Sm5Ir2O12 (C2/m)

This crystal was derived from Gd5Ir2O12 (C2/m; itself a constructed crystal) by replacing Gd by Sm.

The geometry is from PBEsol (our DFT code, 420 eV cutoff) under symmetry constraints. Values from the machine-learned potential MACE-MPA-0 follow a separate relaxation.

Computing times, on virtual CPUs of a shared AMD EPYC server
Method | k-points | One run
PBEsol (our DFT code) | 6×6×5 | 1.8 min on 16 CPUs
r2SCAN (VASP) | 6×6×5 | not given
MACE-MPA-0 | n/a | under 1 s on 1 CPU
One run is the wall time to compute the 19-atom cell from scratch, at fixed geometry with those k-points, plus any analysis of its bands, orbitals and charges, which differs between methods.

PBEsol often misses the gap of magnetic compounds like this one. PBEsol: Without U the 4f levels lie too near the Fermi level. The spins were started parallel, and another order may lie lower.

The crystal is monoclinic (C2/m). Its primitive cell in POSCAR format:
Sm5Ir2O12
1.0
6.2345 -3.0006 0.002
6.2345 3.0006 0.002
-2.1285 0 6.9288
O Sm Ir
12 5 2
Direct
0.9999 0.9999 0.6753
0.0001 0.0001 0.3247
0.4996 0.4996 0.3172
0.5004 0.5004 0.6828
0.9045 0.4009 0.0739
0.0955 0.5991 0.9261
0.5991 0.0955 0.9261
0.4009 0.9045 0.0739
0.9011 0.4269 0.5834
0.0989 0.5731 0.4166
0.5731 0.0989 0.4166
0.4269 0.9011 0.5834
0 0 0
0.3035 0.3035 0.1414
0.6965 0.6965 0.8586
0.3087 0.3087 0.6662
0.6913 0.6913 0.3338
0.7518 0.2482 0.5
0.2482 0.7518 0.5

Property | PBEsol | MACE-MPA-0
Formation energy (eV/atom) | −2.418 | −2.731
Spin moment per atom (μB) | 1.23 | n/a
Volume per atom (Å³) | 13.65 | 14.41
Bulk modulus (GPa) | n/a | 136

It has no band gap in PBEsol, and the states at the Fermi level are mainly Sm f. r2SCAN in our DFT code has no result, as it didn't converge within the allowed steps. OFR2 in the program VASP has no result, as it failed a test of convergence.

At 0 K, MACE-MPA-0 finds no imaginary vibration at the zone centre.